Relaxed surfaces of TlLa7GaAl7O24 (R3)

Miller indices refer to the conventional cell with roughly a = 10.7 Å, c = 13.1 Å. A slab's termination, or an adsorbate's site, needn't be the most stable one. Unless it was free, the lattice is the bulk crystal's, which may come from another functional.

A (11-20) slab (14 Al, 2 Ga, 14 La, 48 O and 2 Tl atoms), relaxed in r2SCAN with the first 32 atoms held:
80
Lattice="7.6061 0 0 -0.0389 10.7427 0 0 0 26.2092" pbc="T T F"
O 1.918 0.033 11.524
O 1.911 5.312 11.478
La 1.906 2.68 11.724
La 5.698 2.69 11.744
Ga -0.01 5.384 11.744
Al 3.757 5.381 11.72
Tl 1.908 8.108 11.744
La 5.667 8.064 11.732
Al -0.011 10.738 11.724
Al 3.763 10.74 11.744
O 5.726 0 11.965
O 5.62 5.374 12.011
O 3.489 6.907 12.9
O 0.237 9.198 12.884
O 3.641 1.468 12.995
O 0.177 3.85 13.004
O 0.165 1.2 13.224
O 3.593 4.144 13.215
O 3.637 9.538 13.205
O 0.122 6.572 13.273
O 5.69 2.709 14.212
O 5.668 8.039 14.178
La 5.686 0.018 14.434
Al -0.006 8.031 14.425
Al 3.757 8.085 14.425
La 1.876 10.735 14.434
Al 3.804 2.693 14.469
Al 7.586 2.684 14.471
La 1.878 5.375 14.452
La 5.696 5.369 14.46
O 1.879 8.076 14.703
O 1.894 2.673 14.832
O 0.041 1.022 8.028
O 3.759 4.365 8.029
O 0.068 6.488 8.046
O 3.687 9.67 8.049
La 5.699 5.398 8.835
La 5.69 0.007 8.866
O 5.681 2.656 8.865
O 5.678 8.076 8.909
La 1.902 0.01 9.022
La 1.894 5.387 9.008
Al 7.557 2.465 9.119
O 1.913 2.68 9.126
Al 3.838 2.911 9.132
Al 7.544 7.895 9.186
Al 3.818 8.262 9.192
O 1.883 8.071 9.328
O 7.471 4.142 10.029
O 3.913 1.229 10.15
O 3.941 6.57 10.089
O 7.434 9.581 10.082
O 7.501 1.508 10.647
O 3.927 3.881 10.639
O 7.451 6.92 10.669
O 3.899 9.265 10.666
O 3.98 1.21 15.531
O 7.436 4.185 15.526
O 3.915 6.587 15.514
O 7.405 9.525 15.497
O 7.378 1.45 16.01
O 3.975 3.972 16.004
O 3.913 9.303 16.004
O 7.482 6.825 16.059
Al 3.772 0.247 17.016
Al -0.002 5.164 17.008
O 1.903 5.407 17.014
Al 3.834 5.582 17.025
O 1.905 10.651 17.008
Ga 7.513 10.564 17.106
La 5.679 2.704 17.225
La 1.881 8.062 17.174
Tl 1.89 2.759 17.256
O 5.739 5.336 17.35
La 5.667 8.068 17.27
O 5.57 0.065 17.452
O 3.577 1.785 18.064
O 0.153 3.662 18.081
O 3.76 7.029 18.12
O -0.017 9.041 18.199

A (11-20) slab (14 Al, 2 Ga, 14 La, 48 O and 2 Tl atoms), relaxed in r2SCAN with the first 32 atoms held:
80
Lattice="7.6061 0 0 -0.0389 10.7427 0 0 0 26.2014" pbc="T T F"
O 5.688 2.668 11.517
O 5.67 8.08 11.552
La 1.898 0.004 11.791
Al 0.014 2.66 11.765
Al 3.776 2.713 11.764
La 1.896 5.363 11.773
La 5.667 5.389 11.773
Al 3.785 8.065 11.808
Al 7.567 8.055 11.811
La 5.676 10.74 11.799
O 1.898 2.704 12.043
O 1.875 8.044 12.172
O 7.404 4.117 12.941
O 3.954 1.248 12.996
O 3.981 6.595 12.993
O 7.396 9.547 12.984
O 7.459 1.463 13.25
O 3.964 3.925 13.219
O 7.352 6.837 13.205
O 3.948 9.319 13.227
O 1.918 0.033 14.248
O 1.911 5.312 14.203
La 1.906 2.68 14.448
Al 3.757 5.381 14.445
Al -0.011 10.738 14.448
La 5.698 2.69 14.468
Ga -0.01 5.384 14.468
Tl 1.908 8.108 14.468
La 5.667 8.064 14.456
Al 3.763 10.74 14.468
O 5.726 0 14.689
O 5.62 5.374 14.736
O 0.126 1.823 8.04
O 3.711 3.671 8.085
O 7.521 7.006 8.061
O 3.88 9.051 8.071
Tl 1.923 2.723 8.636
O 1.895 10.609 8.795
O 1.907 5.458 8.912
La 1.888 8.049 8.866
O 5.713 0.081 9.107
Ga 0.108 0.213 9.128
La 5.694 2.699 9.111
O 5.619 5.332 9.118
La 5.694 8.038 9.057
Al 3.724 10.528 9.148
Al 3.699 5.167 9.21
Al 0.048 5.568 9.167
O 3.627 1.461 10.103
O 0.109 3.914 10.107
O 3.654 6.84 10.218
O 0.124 9.226 10.219
O 0.094 1.176 10.72
O 3.707 4.189 10.69
O 0.093 6.57 10.674
O 3.632 9.539 10.668
O 3.481 6.94 15.486
O 0.235 9.154 15.481
O 3.713 1.488 15.562
O 0.085 3.825 15.57
O 0.094 1.18 16.089
O 3.672 4.152 16.087
O 3.66 9.549 16.085
O 0.077 6.559 16.222
Al 3.702 7.87 17.039
O 5.652 8.07 16.974
Al 3.754 2.468 17.066
O 5.692 2.677 17.083
Al 0.032 2.862 17.081
Al 0.056 8.242 17.055
La 5.674 0.007 17.209
La 5.715 5.336 17.238
O 1.893 2.662 17.303
La 1.886 5.356 17.34
La 1.867 10.729 17.314
O 1.892 8.086 17.432
O 3.849 6.395 18.101
O 7.495 9.704 18.106
O 3.828 1.031 18.183
O 7.569 4.293 18.199

A (01-12) slab (14 Al, 2 Ga, 14 La, 48 O and 2 Tl atoms), relaxed in r2SCAN with the first 32 atoms held:
80
Lattice="7.6061 0 0 0 10.7703 0 0 0 26.1673" pbc="T T F"
Al 3.738 0.024 11.738
Ga 7.576 0 11.741
O 1.891 0.266 11.669
La 1.876 2.695 11.72
La 5.647 2.695 11.746
O 5.687 5.164 11.728
Al 3.763 5.385 11.726
Al 7.595 5.405 11.724
La 1.859 8.063 11.732
La 5.676 8.055 11.726
O 5.6 10.503 11.731
O 1.879 5.605 11.762
O 0.126 3.905 12.928
O 0.103 9.241 12.929
O 3.961 1.475 12.952
O 3.915 6.857 12.976
O 7.332 1.263 13.194
O 3.602 4.134 13.196
O 7.42 6.604 13.191
O 3.47 9.614 13.264
La 5.648 0.012 14.421
O 1.855 2.297 14.401
Al 3.766 2.661 14.422
Al 7.547 2.658 14.412
O 5.651 2.917 14.437
La 1.867 5.405 14.409
La 5.659 5.385 14.419
O 1.859 7.811 14.433
Al 3.737 8.09 14.442
Al 7.581 8.089 14.388
O 5.649 8.336 14.396
Tl 1.889 0 14.465
O 7.511 1.06 8.002
O 7.592 6.397 7.987
O 3.533 4.474 8.094
O 3.746 9.719 8.063
Tl 1.781 5.465 8.584
La 1.904 0.033 8.944
O 5.6 2.897 8.907
O 1.904 2.487 9.026
O 1.926 7.875 9.024
O 5.715 8.118 8.954
La 5.698 10.75 8.953
Al 7.573 2.515 9.082
La 5.665 5.383 9.068
Al 0.005 7.843 9.138
Al 3.699 2.934 9.169
Al 3.784 8.256 9.162
O 0.1 4.176 10.011
O 0.093 9.504 10.014
O 3.91 1.24 10.129
O 3.978 6.66 10.232
O 7.396 1.534 10.58
O 7.435 6.865 10.623
O 3.711 3.883 10.666
O 3.646 9.276 10.655
O 0.19 9.644 15.423
O 3.874 1.192 15.523
O 0.114 4.141 15.492
O 3.88 6.599 15.536
O 3.603 3.907 16.002
O 7.417 6.894 15.991
O 7.419 1.479 16.066
O 3.669 9.281 16.067
Al 3.748 0.189 16.999
Al 3.741 5.606 17.03
Al 7.577 10.575 16.974
O 1.842 0.102 17.133
O 5.581 5.244 17.143
Ga 7.556 5.154 17.088
O 5.652 10.644 17.084
La 1.822 2.629 17.176
La 5.609 2.684 17.194
O 1.868 5.504 17.16
La 1.83 8.063 17.167
La 5.609 8.093 17.203
O 7.583 9.109 18.048
O 3.786 1.627 18.116
O 3.779 7.062 18.132
O 7.579 3.626 18.185

A (10-11) slab (14 Al, 2 Ga, 14 La, 48 O and 2 Tl atoms), relaxed in r2SCAN with the first 39 atoms held:
80
Lattice="7.6061 0 0 -0.0195 7.606 0 0 0 29.2247" pbc="T T F"
La 1.876 1.864 11.619
La 5.647 1.882 11.637
O 0.126 3.573 11.62
O 3.602 3.925 11.648
La 1.867 5.681 11.609
La 5.659 5.674 11.63
O 3.925 7.43 11.622
O 1.891 0.107 13.299
O 0.138 5.601 13.341
O 3.961 1.87 13.353
O 5.651 3.939 13.386
Al 3.719 7.59 13.518
Ga 7.557 7.576 13.537
Al 3.766 3.747 13.556
Al 7.547 3.738 13.551
O 7.332 1.891 13.674
O 3.554 5.658 13.698
O 5.581 7.379 13.719
O 1.855 3.475 13.799
O 3.47 0.227 15.432
La 5.648 1.871 15.426
O 3.929 3.627 15.447
O 7.377 3.961 15.437
La 5.657 5.642 15.444
La 1.839 5.653 15.443
Tl 1.889 1.893 15.466
O 0.083 7.332 15.458
O 0.218 1.856 17.043
O 5.649 0.121 17.136
O 1.86 3.934 17.2
O 3.896 5.678 17.175
Al 3.743 3.753 17.33
Al 7.576 3.765 17.314
Al 7.561 7.547 17.305
Al 3.718 7.585 17.343
O 3.617 1.869 17.51
O 5.668 3.597 17.487
O 7.4 5.65 17.506
O 1.84 7.381 17.533
Tl 1.838 1.906 7.512
O 3.739 7.436 7.749
O 4.075 3.804 7.786
O 7.28 3.957 7.782
O -0.01 7.266 7.761
La 5.632 2.016 8.008
La 5.669 5.709 7.985
La 1.845 5.794 7.981
O 0.021 1.879 9.511
O 5.675 0.09 9.586
O 1.866 3.957 9.561
Al 7.578 0.011 9.671
Al -0.004 3.756 9.687
Al 3.732 3.788 9.7
O 3.864 5.675 9.685
Al 3.758 7.59 9.686
O 3.729 1.883 9.785
O 1.86 7.442 9.816
O 5.666 3.689 9.9
O 7.466 5.669 9.868
O 7.427 0.132 11.562
O 7.409 0.152 19.166
O 0.066 3.577 19.192
O 3.646 3.894 19.211
O 3.876 7.448 19.218
La 1.841 1.822 19.273
La 5.607 1.858 19.311
La 1.829 5.645 19.281
La 5.635 5.646 19.28
O 3.751 1.862 21.036
Al 7.558 3.733 21.041
O 5.637 3.764 21.032
O 7.552 5.606 20.976
O 1.87 7.562 21.017
Al 3.729 3.765 21.052
Al 3.739 7.538 21.061
Ga 7.518 7.571 21.123
O 1.85 3.74 21.206
O 3.716 5.643 21.224
O 5.583 7.527 21.236
O 7.54 1.901 21.257

A (10-10) slab (28 Al, 4 Ga, 28 La, 96 O and 4 Tl atoms), relaxed in r2SCAN with the first 62 atoms held:
160
Lattice="10.7703 0 0 0 13.1403 0 0 0 29.1786" pbc="T T F"
O 1.251 1.083 12.09
O 4.166 7.649 12.105
O 3.91 1.076 12.524
O 9.298 1.083 12.473
O 1.529 7.697 12.492
O 6.865 7.684 12.512
Al 5.362 2.198 13.041
Al 0 2.193 13.068
Tl 0 5.413 13.068
O 2.96 5.456 13.062
La 5.365 5.471 13.083
O 8.474 5.484 13.077
Ga 0 8.745 13.068
Al 5.365 8.747 13.093
La 0 12.04 13.068
O 2.468 12.029 13.05
La 5.373 12.044 13.057
O 7.819 12.064 13.072
O 6.857 3.304 13.619
O 3.901 9.836 13.616
O 9.243 9.891 13.641
O 1.461 3.248 13.657
O 9.529 3.248 14.038
O 4.136 3.269 14.048
O 1.26 9.891 14.104
O 6.525 9.864 14.183
O 0.221 1.083 14.64
La 2.69 1.091 14.597
O 5.653 1.131 14.567
La 8.101 1.091 14.632
Al 2.681 4.367 14.592
Al 8.11 4.367 14.627
O 5.165 7.628 14.616
La 2.708 7.664 14.617
La 8.075 7.664 14.638
Al 2.727 10.958 14.615
O 10.504 7.697 14.68
Al 8.067 10.958 14.656
O 1.156 5.484 15.052
O 4.122 12.077 15.14
O 6.636 5.463 15.199
O 9.551 12.029 15.214
O 3.913 5.463 15.582
O 9.295 5.456 15.633
O 1.48 12.064 15.621
O 6.914 12.077 15.601
O 2.434 3.304 16.182
La 5.385 3.279 16.177
O 7.853 3.269 16.159
La 10.758 3.284 16.166
Al 5.385 6.573 16.177
Al 10.747 6.578 16.15
Tl 5.385 9.793 16.177
O 8.345 9.836 16.171
O 3.088 9.864 16.186
La 10.75 9.851 16.192
Ga 5.385 13.125 16.177
Al 10.75 13.128 16.202
O 3.858 1.131 16.75
O 9.286 1.076 16.725
O 1.471 7.684 16.728
O 6.846 7.628 16.766
O 7.856 1.09 7.374
O 8.513 7.683 7.466
La 7.96 5.697 8.29
La 8.209 12.257 8.275
O 5.727 5.649 8.519
O 10.438 12.284 8.581
Al 7.983 2.194 8.67
Al 8.14 8.853 8.671
O 6.891 10.093 8.939
O 9.16 3.497 8.954
O 9.604 9.722 9.243
O 6.428 2.875 9.288
O 1.159 3.3 9.424
O 4.19 9.773 9.434
La 0.38 1.111 9.715
La 4.906 7.627 9.702
O 8.513 1.095 9.983
Ga 5.464 4.476 9.972
O 7.676 7.705 9.983
Al 5.447 10.858 10.026
Al 10.628 11.145 9.987
O 3.044 1.178 10.059
Al 10.6 4.259 10.061
La 0.174 7.668 10.053
O 2.44 7.666 10.056
Tl 5.185 1.058 10.183
O 9.492 5.717 10.176
O 6.563 12.361 10.157
O 3.921 5.426 10.592
O 1.342 12.055 10.609
O 4.136 11.968 10.948
O 6.869 5.314 10.997
O 9.28 11.88 10.954
O 1.106 5.459 11.116
La 2.615 3.327 11.408
O 0.276 9.85 11.355
La 2.761 9.904 11.403
Al 8.107 0.056 11.49
O 5.097 3.281 11.514
Al 2.681 6.534 11.545
Al 8.073 6.624 11.48
La 8.108 9.801 11.541
Al 2.705 13.093 11.49
La 8.04 3.206 11.576
O 10.402 3.296 11.566
O 5.759 9.96 11.609
O 6.622 1.121 12.026
O 9.494 7.712 11.998
O 1.212 1.092 17.214
O 4.131 7.61 17.18
O 9.565 7.632 17.195
O 6.608 1.083 17.281
O 0.403 5.373 17.617
La 2.739 5.532 17.686
Al 8.076 8.782 17.708
O 4.971 11.969 17.691
La 2.652 12.119 17.664
Al 2.708 2.135 17.774
Al 8.087 2.219 17.76
La 8.142 5.412 17.837
O 5.624 5.482 17.803
Al 2.699 8.708 17.764
La 8.009 11.989 17.845
O 10.518 12.032 17.767
O 6.511 9.863 18.141
O 9.498 3.335 18.243
O 3.879 3.448 18.314
O 1.469 10.011 18.27
O 6.734 3.308 18.629
O 9.381 9.911 18.623
O 4.098 9.588 19.047
Tl 10.571 1.094 19.062
O 1.195 2.899 19.146
O 8.441 1.004 19.211
O 2.312 7.59 19.246
La 5.566 7.654 19.172
O 7.835 7.668 19.195
Al 0.121 10.83 19.21
Al 5.218 11.041 19.189
O 3.133 1.06 19.259
Al 5.243 4.185 19.251
Ga 0.073 4.451 19.296
La 5.778 1.059 19.587
La 10.305 7.722 19.551
O 6.551 12.008 19.817
O 9.533 5.569 19.867
O 1.073 12.343 19.933
O 4.289 5.627 19.994
O 3.801 11.807 20.315
O 1.602 5.216 20.426
Al 2.824 6.486 20.586
O 0.339 9.721 20.642
Al 2.591 13.092 20.565
O 5.066 3.044 20.67
La 2.566 9.656 20.938
La 2.843 3.043 21.013
O 3.211 7.692 21.75
O 2.454 1.051 21.867

A (10-14) slab (28 Al, 4 Ga, 28 La, 96 O and 4 Tl atoms), relaxed in r2SCAN with the first 48 atoms held:
160
Lattice="10.7703 0 0 0 13.1853 0 0 0 27.9509" pbc="T T F"
O 3.858 0.939 12.329
O 1.471 7.505 12.338
O 9.286 0.897 12.373
O 6.846 7.523 12.403
O 1.14 1.441 12.534
O 6.645 1.376 12.483
O 4.144 7.882 12.53
O 9.521 7.898 12.514
Ga 5.385 0.017 13.22
Al 10.75 0.042 13.226
O 2.96 3.308 13.222
La 5.365 3.332 13.214
O 8.474 3.331 13.2
Al 5.385 6.616 13.203
Al 10.747 6.593 13.19
La 0 9.91 13.211
O 2.468 9.89 13.215
La 5.373 9.901 13.203
O 7.819 9.922 13.189
Tl 0 3.298 13.264
O 1.156 5.194 13.856
O 6.636 5.325 13.925
O 4.122 11.877 13.864
O 9.551 11.93 13.934
O 1.48 12.326 14.036
O 6.914 12.311 14.017
O 3.913 5.686 14.052
O 9.295 5.732 14.076
O 5.119 1.19 14.744
O 0.268 7.678 14.703
Al 2.727 11.01 14.745
La 2.69 1.139 14.761
La 8.093 1.12 14.754
O 10.55 1.107 14.788
Al 2.681 4.389 14.757
Al 8.11 4.422 14.768
La 2.716 7.726 14.762
O 5.606 7.731 14.772
La 8.075 7.693 14.75
Al 8.067 11.048 14.759
O 6.857 3.117 15.437
O 9.243 9.736 15.428
O 1.461 3.135 15.502
O 3.901 9.695 15.471
O 4.136 3.51 15.612
O 9.529 3.495 15.628
O 1.26 10.173 15.582
O 6.525 10.239 15.633
O 7.883 7.759 7.538
O 3.025 1.132 7.637
O 8.278 1.069 7.552
O 2.497 7.758 7.605
La 8.029 3.079 8.446
La 2.585 3.13 8.501
La 2.796 9.715 8.533
La 8.15 9.713 8.483
O 0.256 3.022 8.614
O 5.735 3.137 8.732
O 5.17 9.58 8.734
O 10.488 9.663 8.709
Al 2.735 6.534 8.774
Al 7.963 6.608 8.787
Al 2.713 13.103 8.794
Al 8.082 13.088 8.778
O 3.844 5.219 9.121
O 9.111 5.309 9.083
O 1.455 11.915 9.119
O 6.85 11.879 9.118
O 1.237 5.772 9.337
O 4.121 12.204 9.366
O 9.508 12.264 9.411
O 6.462 5.938 9.482
Ga 10.719 4.404 9.936
Al 5.335 4.438 10.016
Al 0.016 10.988 9.97
Al 5.416 10.97 10.005
O 7.794 1.092 10.13
La 5.341 1.171 10.129
O 8.39 7.737 10.14
La 0.03 7.759 10.135
O 2.401 1.072 10.175
La 10.725 1.151 10.177
O 3.076 7.671 10.162
Tl 5.418 7.842 10.168
O 9.416 3.102 10.721
O 4.089 3.132 10.799
O 1.355 9.74 10.782
O 6.69 9.712 10.814
O 1.47 3.493 10.948
O 6.822 3.548 11.039
O 3.976 10.09 11.029
O 9.381 10.088 11.042
O 10.482 5.564 11.595
O 0.268 12.138 11.638
O 5.655 12.104 11.565
Al 8.079 2.234 11.656
Al 2.661 2.253 11.678
La 2.684 5.438 11.67
O 5.1 5.477 11.672
La 8.071 5.475 11.681
Al 2.746 8.796 11.685
Al 8.095 8.806 11.681
La 2.701 12.011 11.67
La 8.097 12.036 11.68
Tl 5.396 12.199 16.248
Al 0.035 2.221 16.29
Al 5.388 2.201 16.28
O 2.397 5.529 16.34
O 7.797 5.502 16.342
La 5.378 5.581 16.299
La 10.754 5.559 16.258
Al 5.329 8.833 16.314
Ga 10.74 8.815 16.283
O 3.145 12.127 16.349
La 0.001 12.198 16.272
O 8.394 12.104 16.376
O 6.592 0.81 16.879
O 1.315 0.955 16.948
O 9.454 7.473 16.863
O 4.12 7.52 16.958
O 4.002 1.323 17.222
O 9.412 1.279 17.191
O 1.424 7.907 17.192
O 6.797 7.943 17.195
O 10.43 10.063 17.744
La 2.741 3.276 17.811
O 5.682 3.291 17.807
La 8.111 3.298 17.808
O 0.299 3.389 17.848
La 8.04 9.928 17.822
La 2.65 9.895 17.886
O 5.077 9.897 17.858
Al 8.11 0.013 17.988
Al 2.75 0.069 18.016
Al 8.11 6.64 17.955
Al 2.682 6.695 17.993
O 9.262 5.279 18.518
O 1.444 11.98 18.526
O 3.846 5.335 18.575
O 6.831 11.955 18.576
O 6.583 5.811 18.825
O 1.07 5.922 18.937
O 9.552 12.302 18.948
O 4.131 12.308 18.954
Al 0.048 11.09 19.146
O 7.747 1.373 19.195
Al 10.697 4.566 19.225
Al 5.404 11.114 19.157
O 2.394 1.385 19.288
Ga 5.361 4.525 19.303
O 8.554 7.928 19.25
O 3.061 7.984 19.269
La 5.454 1.255 19.447
Tl 10.745 7.899 19.388
La 0.097 1.34 19.477
La 5.311 7.938 19.505
O 0.566 9.788 20.19
O 10.513 3.332 20.389
O 5.743 9.929 20.353
O 5.119 3.225 20.468

A (21-31) slab (21 Al, 3 Ga, 21 La, 72 O and 3 Tl atoms), relaxed in r2SCAN with the first 47 atoms held:
120
Lattice="7.6061 0 0 -0.0584 16.9901 0 0 0 25.8914" pbc="T T F"
O 3.942 15.205 11.086
La 1.867 11.03 11.225
La 5.659 11.033 11.247
La 1.878 2.533 11.261
La 5.696 2.524 11.267
O 3.637 6.876 11.399
O 7.313 15.367 11.364
O 5.668 5.146 11.846
O 1.872 13.604 11.826
O 7.416 1.017 12.013
O 3.602 9.478 12.047
Al -0.006 5.061 12.078
Al 3.757 5.111 12.095
Al 3.719 13.593 12.078
Ga 7.557 13.589 12.101
O 3.968 0.723 12.171
O 0.126 9.151 12.178
O 1.879 5.014 12.356
O 5.581 13.494 12.352
O 3.935 3.331 12.799
O 0.138 11.734 12.81
La 1.876 7.622 12.943
La 5.629 16.134 12.939
La 5.647 7.646 12.951
Tl 1.869 16.172 12.964
O 7.439 3.455 13.107
O 3.554 11.945 13.103
O 1.899 1.782 13.602
O 5.651 10.269 13.594
O 7.384 6.07 13.656
O 3.45 14.666 13.681
Al 0.009 1.683 13.779
Al 3.782 1.679 13.799
Al 3.766 10.173 13.832
Al 7.547 10.163 13.832
O 3.944 5.799 13.859
O 0.083 14.231 13.928
O 5.707 1.61 14.009
O 1.855 10.038 14.171
O 0.198 16.844 14.391
O 3.961 8.403 14.491
La 1.887 4.229 14.63
La 5.679 4.232 14.652
La 1.839 12.722 14.666
La 5.657 12.713 14.672
O 3.656 0.075 14.804
O 7.332 8.566 14.769
O 6.817 11.256 7.367
O 2.892 2.896 7.486
La 2.134 0.845 7.836
La 5.887 9.344 7.879
O 0.392 5.126 8.12
O 4.107 13.496 8.111
O 5.666 3.572 8.722
O 7.366 7.772 8.662
Al 0.121 11.698 8.747
O 3.45 16.271 8.738
Al 3.918 3.263 8.818
Ga 7.544 3.505 8.807
O 3.816 7.369 8.764
O 1.842 12.014 8.816
Al 3.616 12.027 8.846
O 0.278 16.017 8.793
Tl 1.808 6.49 8.979
O 4.223 10.39 9.097
O 0.487 1.781 9.204
La 5.63 14.783 9.247
La 1.952 14.566 9.544
La 5.778 6.009 9.58
O 3.63 1.751 9.748
O 7.441 10.266 9.777
O 7.171 12.925 9.94
O 3.53 4.404 10.146
O 5.745 0.113 10.228
O 1.907 8.605 10.258
Al 3.864 0.015 10.434
Al 3.716 8.377 10.387
Al 0.045 8.478 10.386
Al 7.54 16.952 10.404
O 5.603 8.481 10.496
O 0.032 3.964 10.612
O 3.844 12.498 10.566
O 1.828 16.905 10.818
O 0.1 6.695 11.049
O 3.733 2.77 15.328
O 1.926 6.719 15.264
O 5.631 15.24 15.254
O 7.414 11.213 15.353
Ga 7.488 6.789 15.501
Al 3.778 6.865 15.499
Al 3.631 15.262 15.497
Al 7.55 15.274 15.534
O 5.568 6.641 15.738
O 1.778 15.158 15.742
O 4.106 10.882 15.788
O 0.278 2.319 15.855
O 3.812 13.471 16.073
O 0.114 4.986 16.158
Tl 1.835 9.123 16.289
La 5.525 0.728 16.395
La 1.887 0.494 16.63
La 5.724 9.138 16.64
O 7.165 13.43 16.704
O 3.329 4.905 16.788
Al 0.065 11.742 17.046
Al 3.927 3.263 17.052
O 5.698 3.257 17.119
Al 7.428 3.531 17.138
O 3.467 7.893 17.096
O 1.836 11.559 17.07
Al 3.547 12.005 17.097
O 7.244 16.342 17.061
O 0.285 7.725 17.216
O 3.973 15.996 17.191
O 3.432 1.781 17.763
O 6.779 10.593 17.925
La 1.676 5.952 17.984
La 5.411 14.407 17.992
O 0.806 3.964 18.472
O 4.401 12.532 18.476

A (2-1-13) slab (28 Al, 4 Ga, 28 La, 96 O and 4 Tl atoms), relaxed in r2SCAN with the first 65 atoms held:
160
Lattice="7.6061 0 0 -0.0195 17.0251 0 0 0 29.2326" pbc="T T F"
O 1.86 5.303 12.025
O 7.365 1.028 12.09
O 5.668 4.874 12.132
Al 3.743 5.083 12.061
Al 7.576 5.102 12.053
Al 3.746 13.568 12.081
Al 7.528 13.563 12.072
O 3.45 9.581 12.186
O 1.836 13.217 12.176
O 0.118 15.323 12.716
O 3.896 6.875 12.783
La 1.857 2.529 12.904
La 5.628 2.537 12.929
La 5.629 11.055 12.915
Tl 1.869 11.057 12.961
O 7.4 6.702 13.067
O 3.534 15.215 13.061
O 1.872 0.207 13.622
O 0.107 4.058 13.669
Al 7.561 8.489 13.734
O 5.63 8.726 13.663
O 3.909 12.617 13.718
Al 3.719 -0.001 13.763
Al 3.718 8.506 13.785
O 5.561 16.746 13.849
Ga 7.537 17.003 13.774
O 3.583 4.36 13.851
O 1.84 8.239 13.864
O 7.357 12.92 13.858
O 0.198 10.319 14.355
O 3.942 1.76 14.458
La 1.848 5.949 14.6
La 5.64 5.933 14.616
La 1.82 14.431 14.62
La 5.637 14.421 14.617
O 7.313 1.635 14.755
O 3.598 10.122 14.779
O 5.631 3.597 15.413
O 3.905 7.508 15.394
O 1.84 12.108 15.424
O 0.064 15.927 15.384
Al 3.746 3.348 15.479
Al 7.528 3.343 15.47
O 7.346 7.832 15.488
O 5.648 11.679 15.531
Al 3.724 11.888 15.459
Al 7.556 11.906 15.451
O 1.836 2.996 15.574
O 3.431 16.386 15.584
O 0.118 5.103 16.114
O 3.876 13.679 16.181
La 5.629 0.835 16.313
La 1.837 9.334 16.302
La 5.609 9.342 16.327
Tl 1.869 0.837 16.359
O 3.534 4.995 16.459
O 7.381 13.507 16.465
O 1.852 7.012 17.02
O 3.909 2.397 17.116
O 0.088 10.863 17.067
Al 7.542 15.294 17.132
O 5.61 15.531 17.062
Al 3.699 6.804 17.162
Ga 7.537 6.783 17.172
Al 3.698 15.311 17.183
O 0.771 15.784 7.481
O 4.869 7.111 7.762
La 1.643 0.752 7.868
La 5.496 9.302 7.984
O 7.385 5.119 8.085
O 3.411 13.705 8.056
O 0.119 2.321 8.584
O 7.24 11.215 8.641
O 4.004 10.909 8.674
O 3.385 2.917 8.794
O 1.948 6.486 8.812
O 5.658 15.111 8.829
Al 3.896 15.157 8.834
Al 7.368 15.442 8.816
Al 0.192 6.638 8.858
Al 3.64 6.869 8.927
O 3.36 16.815 9.044
Tl 1.53 4.024 9.072
O 7.342 8.328 9.082
La 1.923 12.534 9.269
La 5.689 4.113 9.426
La 5.587 12.637 9.476
O 3.693 8.405 9.812
O 7.538 16.922 9.764
O 0.285 14.244 10.058
Al 7.516 1.69 10.324
O 5.552 1.835 10.271
O 4.125 5.788 10.255
Ga 7.547 10.225 10.286
O 1.832 10.369 10.337
Al 3.669 1.868 10.37
Al 3.691 10.202 10.374
O 1.858 1.493 10.501
O 7.379 6.157 10.522
O 5.601 9.95 10.529
O 3.561 14.629 10.532
O 0.072 3.501 10.959
O 3.934 11.986 11.074
La 5.689 7.633 11.3
La 1.851 7.672 11.31
O 7.271 11.881 11.348
La 1.875 16.207 11.252
La 5.63 16.229 11.276
O 3.666 3.307 11.482
O 3.889 0.656 11.94
O 0.074 9.097 11.952
O 5.654 13.865 11.986
O 5.551 6.553 17.238
O 7.388 2.753 17.323
O 3.598 11.217 17.301
O 1.787 15.011 17.32
O 0.213 0.08 17.709
O 3.905 8.56 17.832
La 5.591 4.179 17.949
La 1.795 4.214 17.975
La 1.793 12.686 17.974
La 5.57 12.727 17.952
O 7.296 8.466 18.114
O 3.62 16.923 18.156
O 1.835 1.861 18.743
O 7.557 5.645 18.697
O 3.871 14.261 18.728
Al 7.579 1.602 18.849
O 5.707 1.551 18.85
Al 3.774 1.687 18.856
O 1.839 10.044 18.895
Al 3.689 10.08 18.882
Al 7.553 10.159 18.865
O 5.554 10.305 18.857
O 3.549 6.104 19.109
O 7.178 14.712 19.128
O 7.466 11.955 19.417
O 3.768 3.456 19.511
La 5.642 7.691 19.642
La 1.868 16.273 19.701
La 5.51 16.405 20.018
O 4.034 12.042 20.143
O 0.372 3.61 20.234
O 0.15 0.598 20.405
Al 7.437 5.265 20.418
Tl 1.756 8.205 20.417
Al 3.574 13.722 20.42
O 1.818 13.837 20.438
O 3.526 0.912 20.546
Al 3.948 4.968 20.453
O 3.761 9.087 20.518
Ga 0.041 13.478 20.5
O 5.67 5.361 20.6
O 7.325 9.461 20.597
O 0.407 6.774 21.116
O 4.151 15.108 21.241
La 2.1 2.576 21.346
La 5.777 11.023 21.313
O 2.928 4.574 21.771
O 6.611 12.992 21.856
